Relaxed structures from a DFT study of these cases:
- the reaction O-H* + Mo(NtBu)2(NMe2)2 → O-Mo(NtBu)(NHtBu)(NMe2)2* (Mo(NtBu)2(NMe2)2 = bis(tert-butylimido)bis(dimethylamido)molybdenum) on amorphous Al2O3 with 7.2 OH per nm²
- the reaction O-H* + Mo(NtBu)2(NMe2)2 → O-Mo(NtBu)2(NMe2)* + HNMe2 (Mo(NtBu)2(NMe2)2 = bis(tert-butylimido)bis(dimethylamido)molybdenum) on amorphous Al2O3 with 7.2 OH per nm²
- bis(tert-butylimido)bis(dimethylamido)molybdenum adsorbed on amorphous Al2O3 with 7.2 OH per nm²

They can include metastable forms and reference structures, such as a clean host or a free molecule. Learned potentials proposed many of the starting structures, and made any amorphous part.

A slab (Al72C12H58MoN4O122), relaxed in r2SCAN+rVV10 with the first 104 atoms held:
269
Lattice="14.9465 0 0 -0.4733 14.8365 0 0 0 35" pbc="T T F"
H 10.179 3.767 6
H 2.469 11.185 6
H 1.038 0.044 6.198
H 8.275 7.462 6.198
H 3.041 3.541 6.731
H 10.277 10.959 6.731
O 0.355 0.411 6.761
O 10.582 3.503 6.828
O 7.592 7.829 6.761
O 2.872 10.921 6.828
H 12.92 3.476 7.071
H 5.21 10.894 7.071
O 3.419 3.941 7.52
O 10.655 11.36 7.52
H 5.532 0.909 7.611
H 12.769 8.327 7.611
O 12.959 4.206 7.703
H 6.51 6.627 7.696
O 5.249 11.624 7.703
H 13.746 14.045 7.696
O 0.908 3.279 7.923
O 9.609 5.759 7.856
O 8.144 10.697 7.923
O 1.899 13.177 7.856
O 2.869 1.349 8.008
O 5.553 1.782 8.013
O 10.106 8.767 8.008
O 12.79 9.2 8.013
O 9.796 0.95 8.106
Al 0.861 1.464 8.097
Al 9.611 2.621 8.104
O 7.967 3.343 8.13
Al 11.228 4.802 8.081
O 2.086 8.368 8.106
Al 8.097 8.882 8.097
Al 1.901 10.039 8.104
O 0.257 10.761 8.13
Al 3.518 12.22 8.081
O 6.422 5.827 8.281
O 13.659 13.245 8.281
Al 8.092 5.105 8.485
Al 0.382 12.523 8.485
Al 4.02 2.601 8.626
O 11.853 6.381 8.639
Al 11.257 10.019 8.626
O 4.143 13.8 8.639
O 14.058 1.818 8.656
O 6.348 9.236 8.656
Al 2.06 4.405 8.78
Al 10.14 7.227 8.85
Al 9.296 11.824 8.78
Al 2.43 14.646 8.85
Al 14.329 3.702 8.858
Al 6.62 11.12 8.858
O 3.364 5.818 9.201
O 10.6 13.236 9.201
Al 6.812 2.434 9.336
O 10.482 3.667 9.326
Al 14.048 9.853 9.336
O 2.772 11.086 9.326
Al 10.332 0.011 9.432
O 1.192 0.202 9.424
Al 2.622 7.429 9.432
O 8.428 7.62 9.424
O 5.396 3.583 9.509
O 0.506 5.039 9.528
Al 5.085 5.312 9.5
O 12.633 11.001 9.509
O 7.743 12.458 9.528
Al 12.322 12.73 9.5
O 2.82 3.28 9.972
O 10.057 10.698 9.972
Al 12.64 7.015 10.114
Al 4.93 14.433 10.114
O 6.635 0.832 10.174
Al 13.199 1.684 10.16
O 8.344 5.219 10.245
O 13.872 8.251 10.174
Al 5.489 9.102 10.16
O 0.634 12.638 10.245
O 11.574 0.961 10.329
O 3.864 8.38 10.329
O 13.266 3.426 10.36
O 5.556 10.844 10.36
O 3.74 0.205 10.503
O 10.977 7.623 10.503
O 8.234 2.634 10.619
O 0.524 10.052 10.619
Al 7.493 6.852 10.739
O 1.411 7.275 10.674
Al -0.216 14.27 10.739
O 8.648 14.694 10.674
Al 9.451 3.925 10.782
Al 1.741 11.344 10.782
O 5.783 6.028 10.955
O 13.02 13.446 10.955
O 13.334 5.786 11.122
O 5.624 13.205 11.122
Al 0.322 5.853 11.183
Al 7.559 13.271 11.183
O 14.385 0.993 11.252
O 6.675 8.411 11.252
Al 7.978 1.094 11.604
Al 0.268 8.512 11.604
Al 2.657 3.53 11.643
Al 9.891 10.974 11.643
Al 12.51 4.33 11.699
Al 4.814 11.748 11.718
O 3.009 11.901 11.943
O 10.704 4.461 11.956
Al 2.933 0.382 12.087
Al 11.048 0.919 12.083
Al 10.174 7.831 12.086
Al 3.335 8.333 12.079
O 1.123 4.37 12.186
O 8.616 6.931 12.214
O 8.356 11.801 12.193
O 0.896 14.352 12.218
O 4 4.325 12.486
O 11.237 11.763 12.499
O 9.549 1.704 12.566
O 2.833 2.071 12.575
O 0.134 6.921 12.614
O 1.844 9.126 12.562
O 10.052 9.519 12.576
O 7.384 14.34 12.616
O 6.607 1.685 12.744
O 12.363 2.045 12.669
Al 5.175 5.742 12.696
O 4.656 9.433 12.672
Al 12.423 13.175 12.689
O 13.884 9.124 12.781
Al 13.959 1.246 12.897
Al 6.254 8.648 12.898
O 3.712 6.914 13.059
O 10.955 14.339 13.067
O 11.38 7.206 13.18
O 3.627 14.535 13.217
O 6.646 4.755 13.31
O 13.891 12.2 13.333
O 12.697 4.529 13.512
O 6.22 7.061 13.543
O 5.027 11.927 13.527
O 13.459 14.494 13.531
Al 7.809 6.275 13.706
Al 0.102 13.715 13.723
Al 5.413 0.75 13.762
Al 6.635 3.092 13.816
Al 10.829 4.851 13.811
Al 12.656 8.224 13.781
Al 13.903 10.542 13.846
Al 3.228 12.376 13.812
Al 0.677 3.863 13.865
Al 7.888 11.283 13.869
O 14.495 2.514 13.967
Al 3.688 3.44 14.04
O 6.79 9.911 13.966
Al 10.909 10.864 14.042
Al 9.476 2.047 14.309
O 9.102 5.154 14.343
Al 0.326 6.901 14.317
Al 1.789 9.508 14.303
Al 7.559 14.284 14.316
Al 4.826 10.225 14.417
O 1.456 12.645 14.353
O 5.052 2.423 14.496
Al 12.555 2.791 14.465
O 10.793 3.166 14.541
O 12.302 9.888 14.503
O 3.089 10.647 14.519
H 8.677 4.242 14.653
H 1.061 11.739 14.674
O 8.066 2.919 14.788
O 2.063 3.16 14.766
O 0.104 5.221 14.804
O 0.389 10.379 14.802
O 9.288 10.567 14.773
O 7.349 12.623 14.847
O 9.49 0.328 14.872
O 4.059 5.082 14.865
Al 3.496 7.001 14.92
O 13.612 7.227 14.92
O 8.554 7.452 14.919
O 1.769 7.772 14.859
O 11.215 12.511 14.912
Al 10.729 14.396 14.937
O 5.928 14.68 14.91
O 1.271 0.055 14.963
Al 13.157 5.445 15.085
O 12.306 1.096 15.186
O 4.528 8.532 15.229
O 11.381 5.75 15.335
O 3.712 13.156 15.439
Al 5.522 12.937 15.48
Al 1.537 1.668 15.622
Al 8.766 9.064 15.591
H 4.107 5.071 15.839
Al 2.151 13.949 15.837
O 13.115 3.8 15.942
Al 9.862 6.524 15.853
H 11.285 12.441 15.88
O 5.44 11.079 15.997
H 12.686 0.959 16.062
H 4.525 8.687 16.201
H 6.301 10.616 16.218
O 3.071 0.92 16.257
H 13.925 3.421 16.342
O 10.268 8.314 16.32
H 3.879 1.295 16.609
O 3.433 6.618 16.673
O 7.58 9.63 16.734
O 10.788 14.081 16.699
O 0.383 2.238 16.793
H 10.911 8.64 16.948
H 2.635 10.623 16.975
H 2.562 6.504 17.053
H 7.711 14.258 17.126
H 2.357 8.894 17.217
H 6.044 0.516 17.32
O 9.186 5.881 17.296
H 7.17 8.999 17.33
H 7.845 12.502 17.321
O 1.447 13.311 17.269
H 10.308 14.663 17.286
N 5.855 13.257 17.405
H 9.327 4.964 17.525
H 0.217 1.691 17.562
C 2.756 9.801 17.688
C 7.307 13.386 17.658
H 1.964 12.714 17.813
H 4.141 14.412 17.848
C 5.225 14.491 17.907
N 4.159 9.619 18.041
Mo 5.03 11.418 18.368
H 3.87 7.636 18.647
H 2.144 10.028 18.576
H 7.497 13.536 18.726
C 4.307 8.56 19.034
H 8.803 9.993 18.984
H 5.493 14.66 18.954
H 5.362 8.379 19.232
H 9.001 11.724 19.27
N 6.378 10.973 19.355
N 3.81 12.156 19.386
C 8.761 10.773 19.744
H 1.521 13.602 19.723
H 3.82 8.814 19.988
H 1.199 11.892 20.015
C 7.371 10.814 20.394
C 1.686 12.781 20.42
H 7.25 8.643 20.454
H 9.512 10.568 20.51
H 3.666 14.637 20.486
C 3.181 12.529 20.638
H 7.405 12.934 20.867
C 7.11 9.491 21.125
C 3.835 13.808 21.173
H 2.842 10.489 21.279
H 4.91 13.672 21.298
C 7.293 11.98 21.384
H 1.213 13.027 21.374
H 6.095 9.458 21.521
C 3.36 11.38 21.636
H 4.414 11.136 21.76
H 6.34 11.981 21.912
H 7.815 9.391 21.952
H 8.094 11.89 22.119
H 3.4 14.07 22.14
H 2.944 11.658 22.607

A slab (Al72C12H58MoN4O122), relaxed in r2SCAN+rVV10 with the first 104 atoms held:
269
Lattice="14.9465 0 0 -0.4733 14.8365 0 0 0 35" pbc="T T F"
H 10.179 3.767 6
H 2.469 11.185 6
H 1.038 0.044 6.198
H 8.275 7.462 6.198
H 3.041 3.541 6.731
H 10.277 10.959 6.731
O 0.355 0.411 6.761
O 10.582 3.503 6.828
O 7.592 7.829 6.761
O 2.872 10.921 6.828
H 12.92 3.476 7.071
H 5.21 10.894 7.071
O 3.419 3.941 7.52
O 10.655 11.36 7.52
H 5.532 0.909 7.611
H 12.769 8.327 7.611
O 12.959 4.206 7.703
H 6.51 6.627 7.696
O 5.249 11.624 7.703
H 13.746 14.045 7.696
O 0.908 3.279 7.923
O 9.609 5.759 7.856
O 8.144 10.697 7.923
O 1.899 13.177 7.856
O 2.869 1.349 8.008
O 5.553 1.782 8.013
O 10.106 8.767 8.008
O 12.79 9.2 8.013
O 9.796 0.95 8.106
Al 0.861 1.464 8.097
Al 9.611 2.621 8.104
O 7.967 3.343 8.13
Al 11.228 4.802 8.081
O 2.086 8.368 8.106
Al 8.097 8.882 8.097
Al 1.901 10.039 8.104
O 0.257 10.761 8.13
Al 3.518 12.22 8.081
O 6.422 5.827 8.281
O 13.659 13.245 8.281
Al 8.092 5.105 8.485
Al 0.382 12.523 8.485
Al 4.02 2.601 8.626
O 11.853 6.381 8.639
Al 11.257 10.019 8.626
O 4.143 13.8 8.639
O 14.058 1.818 8.656
O 6.348 9.236 8.656
Al 2.06 4.405 8.78
Al 10.14 7.227 8.85
Al 9.296 11.824 8.78
Al 2.43 14.646 8.85
Al 14.329 3.702 8.858
Al 6.62 11.12 8.858
O 3.364 5.818 9.201
O 10.6 13.236 9.201
Al 6.812 2.434 9.336
O 10.482 3.667 9.326
Al 14.048 9.853 9.336
O 2.772 11.086 9.326
Al 10.332 0.011 9.432
O 1.192 0.202 9.424
Al 2.622 7.429 9.432
O 8.428 7.62 9.424
O 5.396 3.583 9.509
O 0.506 5.039 9.528
Al 5.085 5.312 9.5
O 12.633 11.001 9.509
O 7.743 12.458 9.528
Al 12.322 12.73 9.5
O 2.82 3.28 9.972
O 10.057 10.698 9.972
Al 12.64 7.015 10.114
Al 4.93 14.433 10.114
O 6.635 0.832 10.174
Al 13.199 1.684 10.16
O 8.344 5.219 10.245
O 13.872 8.251 10.174
Al 5.489 9.102 10.16
O 0.634 12.638 10.245
O 11.574 0.961 10.329
O 3.864 8.38 10.329
O 13.266 3.426 10.36
O 5.556 10.844 10.36
O 3.74 0.205 10.503
O 10.977 7.623 10.503
O 8.234 2.634 10.619
O 0.524 10.052 10.619
Al 7.493 6.852 10.739
O 1.411 7.275 10.674
Al -0.216 14.27 10.739
O 8.648 14.694 10.674
Al 9.451 3.925 10.782
Al 1.741 11.344 10.782
O 5.783 6.028 10.955
O 13.02 13.446 10.955
O 13.334 5.786 11.122
O 5.624 13.205 11.122
Al 0.322 5.853 11.183
Al 7.559 13.271 11.183
O 14.385 0.993 11.252
O 6.675 8.411 11.252
Al 7.978 1.094 11.604
Al 0.268 8.512 11.604
Al 2.658 3.529 11.644
Al 9.891 10.975 11.642
Al 12.509 4.329 11.7
Al 4.814 11.747 11.718
O 3.009 11.905 11.94
O 10.704 4.461 11.957
Al 2.932 0.381 12.087
Al 11.048 0.92 12.083
Al 10.175 7.832 12.087
Al 3.336 8.334 12.079
O 1.123 4.368 12.187
O 8.616 6.931 12.214
O 8.356 11.801 12.192
O 0.895 14.352 12.22
O 4 4.324 12.49
O 11.237 11.763 12.498
O 9.548 1.704 12.567
O 2.833 2.069 12.574
O 0.135 6.92 12.614
O 1.844 9.125 12.561
O 10.05 9.521 12.577
O 7.383 14.342 12.615
O 6.604 1.686 12.742
O 12.362 2.047 12.667
Al 5.175 5.742 12.695
O 4.656 9.436 12.669
Al 12.421 13.174 12.689
O 13.886 9.124 12.781
Al 13.956 1.246 12.897
Al 6.253 8.649 12.898
O 3.715 6.914 13.059
O 10.955 14.34 13.067
O 11.381 7.209 13.179
O 3.625 14.531 13.218
O 6.641 4.755 13.314
O 13.891 12.201 13.334
O 12.695 4.529 13.513
O 6.22 7.061 13.543
O 5.028 11.931 13.526
O 13.459 14.494 13.531
Al 7.809 6.275 13.706
Al 0.1 13.714 13.725
Al 5.413 0.748 13.76
Al 6.632 3.09 13.819
Al 10.827 4.849 13.813
Al 12.658 8.224 13.781
Al 13.904 10.542 13.846
Al 3.23 12.386 13.809
Al 0.677 3.86 13.867
Al 7.889 11.282 13.868
O 14.493 2.513 13.969
Al 3.685 3.44 14.044
O 6.788 9.913 13.965
Al 10.908 10.862 14.042
Al 9.475 2.046 14.31
O 9.099 5.151 14.342
Al 0.328 6.9 14.317
Al 1.791 9.51 14.301
Al 7.561 14.284 14.315
Al 4.826 10.23 14.415
O 1.457 12.647 14.353
O 5.047 2.419 14.499
Al 12.555 2.792 14.466
O 10.793 3.164 14.542
O 12.303 9.889 14.502
O 3.089 10.653 14.507
H 8.674 4.241 14.652
H 1.064 11.74 14.672
O 8.063 2.915 14.789
O 2.06 3.15 14.768
O 0.104 5.22 14.803
O 0.391 10.38 14.8
O 9.285 10.565 14.775
O 7.35 12.623 14.842
O 9.492 0.327 14.873
O 4.042 5.081 14.874
Al 3.497 7.002 14.921
O 13.614 7.226 14.92
O 8.556 7.452 14.916
O 1.771 7.771 14.858
O 11.215 12.509 14.909
Al 10.731 14.396 14.938
O 5.929 14.681 14.908
O 1.265 0.049 14.973
Al 13.156 5.446 15.085
O 12.31 1.098 15.186
O 4.526 8.538 15.225
O 11.378 5.752 15.335
O 3.714 13.16 15.443
Al 5.527 12.939 15.481
Al 1.532 1.664 15.63
Al 8.761 9.063 15.592
H 4.077 5.073 15.849
Al 2.146 13.942 15.844
O 13.113 3.803 15.942
Al 9.863 6.528 15.856
H 11.29 12.44 15.876
H 12.729 0.948 16.042
O 5.432 11.082 16.001
H 4.519 8.684 16.197
H 6.29 10.615 16.227
O 3.059 0.913 16.286
H 13.921 3.423 16.345
O 10.264 8.318 16.324
H 3.886 1.298 16.575
O 3.449 6.63 16.677
O 7.563 9.616 16.732
O 10.795 14.072 16.697
O 0.368 2.234 16.791
H 2.648 10.677 16.875
H 10.882 8.638 16.98
H 2.582 6.576 17.079
H 2.334 8.955 17.123
H 7.787 14.17 17.119
H 6.193 0.526 17.345
O 9.185 5.891 17.3
H 7.138 8.969 17.3
H 7.843 12.412 17.322
O 1.453 13.272 17.271
H 10.353 14.671 17.297
N 5.887 13.253 17.399
H 9.316 4.973 17.532
H 0.236 1.724 17.591
C 2.714 9.866 17.604
C 7.343 13.319 17.654
H 2.033 12.718 17.801
H 4.228 14.492 17.808
C 5.311 14.511 17.904
N 4.09 9.67 18.047
H 2.048 10.108 18.445
Mo 4.989 11.455 18.369
H 3.684 7.732 18.73
H 7.535 13.464 18.722
H 8.681 9.968 18.929
H 5.552 14.646 18.964
C 4.144 8.655 19.094
H 8.966 11.67 19.303
N 3.741 12.266 19.296
H 2.115 14.39 19.322
H 5.177 8.437 19.353
N 6.302 10.994 19.4
C 8.688 10.706 19.729
H 1.078 12.08 19.655
H 3.62 8.976 20.009
C 2.669 14.236 20.249
H 3.581 14.833 20.227
H 7.13 8.609 20.418
C 7.315 10.777 20.412
C 2.998 12.748 20.442
H 9.441 10.426 20.47
C 1.689 11.951 20.549
H 1.902 10.889 20.684
H 7.369 12.882 20.95
C 7.027 9.443 21.112
H 2.058 14.578 21.087
C 7.311 11.91 21.442
H 1.118 12.303 21.411
H 6.02 9.434 21.529
C 3.82 12.563 21.715
H 4.726 13.167 21.669
H 4.102 11.516 21.838
H 7.744 9.301 21.923
H 8.177 11.805 22.098
H 6.411 11.879 22.052
H 3.24 12.874 22.587

A slab (Al72C12H58MoN4O122), relaxed in r2SCAN+rVV10 with the first 104 atoms held:
269
Lattice="14.9465 0 0 -0.4733 14.8365 0 0 0 35" pbc="T T F"
H 10.179 3.767 6
H 2.469 11.185 6
H 1.038 0.044 6.198
H 8.275 7.462 6.198
H 3.041 3.541 6.731
H 10.277 10.959 6.731
O 0.355 0.411 6.761
O 10.582 3.503 6.828
O 7.592 7.829 6.761
O 2.872 10.921 6.828
H 12.92 3.476 7.071
H 5.21 10.894 7.071
O 3.419 3.941 7.52
O 10.655 11.36 7.52
H 5.532 0.909 7.611
H 12.769 8.327 7.611
O 12.959 4.206 7.703
H 6.51 6.627 7.696
O 5.249 11.624 7.703
H 13.746 14.045 7.696
O 0.908 3.279 7.923
O 9.609 5.759 7.856
O 8.144 10.697 7.923
O 1.899 13.177 7.856
O 2.869 1.349 8.008
O 5.553 1.782 8.013
O 10.106 8.767 8.008
O 12.79 9.2 8.013
O 9.796 0.95 8.106
Al 0.861 1.464 8.097
Al 9.611 2.621 8.104
O 7.967 3.343 8.13
Al 11.228 4.802 8.081
O 2.086 8.368 8.106
Al 8.097 8.882 8.097
Al 1.901 10.039 8.104
O 0.257 10.761 8.13
Al 3.518 12.22 8.081
O 6.422 5.827 8.281
O 13.659 13.245 8.281
Al 8.092 5.105 8.485
Al 0.382 12.523 8.485
Al 4.02 2.601 8.626
O 11.853 6.381 8.639
Al 11.257 10.019 8.626
O 4.143 13.8 8.639
O 14.058 1.818 8.656
O 6.348 9.236 8.656
Al 2.06 4.405 8.78
Al 10.14 7.227 8.85
Al 9.296 11.824 8.78
Al 2.43 14.646 8.85
Al 14.329 3.702 8.858
Al 6.62 11.12 8.858
O 3.364 5.818 9.201
O 10.6 13.236 9.201
Al 6.812 2.434 9.336
O 10.482 3.667 9.326
Al 14.048 9.853 9.336
O 2.772 11.086 9.326
Al 10.332 0.011 9.432
O 1.192 0.202 9.424
Al 2.622 7.429 9.432
O 8.428 7.62 9.424
O 5.396 3.583 9.509
O 0.506 5.039 9.528
Al 5.085 5.312 9.5
O 12.633 11.001 9.509
O 7.743 12.458 9.528
Al 12.322 12.73 9.5
O 2.82 3.28 9.972
O 10.057 10.698 9.972
Al 12.64 7.015 10.114
Al 4.93 14.433 10.114
O 6.635 0.832 10.174
Al 13.199 1.684 10.16
O 8.344 5.219 10.245
O 13.872 8.251 10.174
Al 5.489 9.102 10.16
O 0.634 12.638 10.245
O 11.574 0.961 10.329
O 3.864 8.38 10.329
O 13.266 3.426 10.36
O 5.556 10.844 10.36
O 3.74 0.205 10.503
O 10.977 7.623 10.503
O 8.234 2.634 10.619
O 0.524 10.052 10.619
Al 7.493 6.852 10.739
O 1.411 7.275 10.674
Al -0.216 14.27 10.739
O 8.648 14.694 10.674
Al 9.451 3.925 10.782
Al 1.741 11.344 10.782
O 5.783 6.028 10.955
O 13.02 13.446 10.955
O 13.334 5.786 11.122
O 5.624 13.205 11.122
Al 0.322 5.853 11.183
Al 7.559 13.271 11.183
O 14.385 0.993 11.252
O 6.675 8.411 11.252
Al 7.978 1.094 11.604
Al 0.268 8.512 11.604
Al 2.658 3.53 11.644
Al 9.89 10.981 11.642
Al 12.509 4.329 11.699
Al 4.807 11.741 11.714
O 3 11.908 11.945
O 10.705 4.459 11.957
Al 2.933 0.382 12.085
Al 11.049 0.92 12.083
Al 10.181 7.836 12.088
Al 3.34 8.344 12.077
O 1.12 4.365 12.185
O 8.627 6.928 12.208
O 8.361 11.809 12.205
O 0.899 14.346 12.211
O 3.997 4.322 12.497
O 11.244 11.761 12.494
O 9.548 1.705 12.564
O 2.831 2.071 12.576
O 0.144 6.92 12.623
O 1.844 9.126 12.568
O 4.652 9.465 12.644
O 10.067 9.528 12.58
O 7.386 14.339 12.619
O 6.6 1.678 12.746
O 12.363 2.049 12.667
Al 5.179 5.738 12.683
Al 12.423 13.171 12.689
O 13.896 9.128 12.784
Al 13.954 1.243 12.898
Al 6.233 8.651 12.9
O 3.718 6.915 13.048
O 10.96 14.341 13.068
O 11.398 7.218 13.17
O 3.623 14.528 13.214
O 6.633 4.743 13.318
O 13.905 12.199 13.33
O 12.697 4.526 13.513
O 6.23 7.05 13.521
O 5.029 11.942 13.508
O 13.463 14.49 13.533
Al 7.815 6.27 13.696
Al 0.109 13.711 13.711
Al 5.415 0.735 13.766
Al 6.625 3.081 13.824
Al 10.825 4.842 13.813
Al 12.671 8.225 13.78
Al 13.909 10.543 13.847
Al 3.247 12.406 13.818
Al 0.673 3.862 13.864
Al 7.893 11.291 13.889
O 14.497 2.504 13.979
Al 3.672 3.428 14.045
O 6.808 9.909 13.952
Al 10.904 10.841 14.029
Al 9.472 2.043 14.308
O 9.096 5.137 14.33
Al 0.348 6.903 14.328
Al 1.8 9.52 14.304
Al 7.565 14.279 14.319
Al 4.845 10.273 14.417
O 1.462 12.65 14.378
O 5.038 2.411 14.502
Al 12.554 2.793 14.471
O 10.792 3.158 14.546
O 12.312 9.889 14.505
O 3.096 10.655 14.532
H 8.671 4.237 14.648
H 1.073 11.735 14.67
O 8.055 2.898 14.795
O 2.046 3.142 14.773
O 0.105 5.222 14.801
O 0.393 10.382 14.817
O 9.291 10.557 14.781
O 1.284 0.061 14.925
O 9.502 0.326 14.868
O 3.988 5.078 14.892
Al 3.516 7 14.912
O 13.628 7.234 14.924
O 8.558 7.444 14.907
O 1.799 7.782 14.878
O 11.22 12.502 14.898
O 7.372 12.63 14.889
Al 10.737 14.391 14.939
O 5.935 14.673 14.917
Al 13.158 5.454 15.078
O 4.612 8.531 15.12
O 12.321 1.097 15.194
O 11.377 5.766 15.32
O 3.722 13.205 15.444
Al 5.532 12.934 15.548
Al 1.473 1.665 15.615
Al 8.712 9.061 15.592
Al 2.143 13.96 15.85
O 13.102 3.816 15.941
H 4.024 5.046 15.865
Al 9.865 6.542 15.861
H 11.317 12.423 15.861
H 12.856 0.917 15.976
H 5.076 8.401 15.957
O 5.43 11.119 15.965
H 6.255 10.635 16.232
O 10.227 8.331 16.34
O 2.965 0.923 16.359
H 13.898 3.424 16.357
O 3.589 6.662 16.669
O 7.423 9.502 16.667
O 10.788 14.048 16.697
H 3.731 1.314 16.775
O 0.267 2.184 16.762
H 7.934 0.063 17.037
H 5.574 0.535 17.042
H 10.854 8.666 16.98
H 2.971 7.112 17.243
O 9.23 5.861 17.305
H 8.049 13.241 17.296
O 1.489 13.349 17.33
H 10.489 14.732 17.296
H 1.271 12.419 17.376
H 9.387 4.936 17.491
H 3.571 9.274 17.486
N 5.939 13.489 17.48
H 0.25 1.759 17.62
H 7.525 9.88 17.551
C 7.331 13.987 17.63
C 5.035 14.61 17.829
H 4.006 14.257 17.918
H 5.242 9.16 18.062
C 4.224 9.411 18.356
H 9.686 10.738 18.383
H 2.052 10.73 18.629
H 7.537 14.244 18.676
H 5.809 0.223 18.778
H 9.081 9.103 18.764
N 4.131 10.785 18.812
Mo 5.651 11.971 18.95
H 3.907 8.715 19.144
N 7.142 11.024 19.113
C 9.383 10.062 19.188
C 2.812 11.095 19.331
H 2.67 12.167 19.444
H 10.246 9.889 19.835
C 8.245 10.688 20.005
H 9.14 12.662 19.969
H 2.641 10.593 20.294
N 5.372 12.91 20.38
H 7.35 8.785 20.527
C 8.761 11.947 20.703
H 3.545 14.797 20.744
H 6.472 0.632 20.979
C 7.732 9.674 21.032
H 7.956 12.419 21.265
H 9.571 11.695 21.39
H 2.967 13.32 21.527
H 6.925 10.111 21.623
C 5.12 13.589 21.626
C 3.687 14.136 21.599
H 8.538 9.372 21.703
H 7.142 14.379 21.777
C 6.115 14.744 21.786
H 3.485 14.699 22.513
H 4.602 11.743 22.634
H 6.411 0.42 22.734
H 6.298 12.213 22.827
C 5.276 12.589 22.776
H 5.036 13.072 23.725
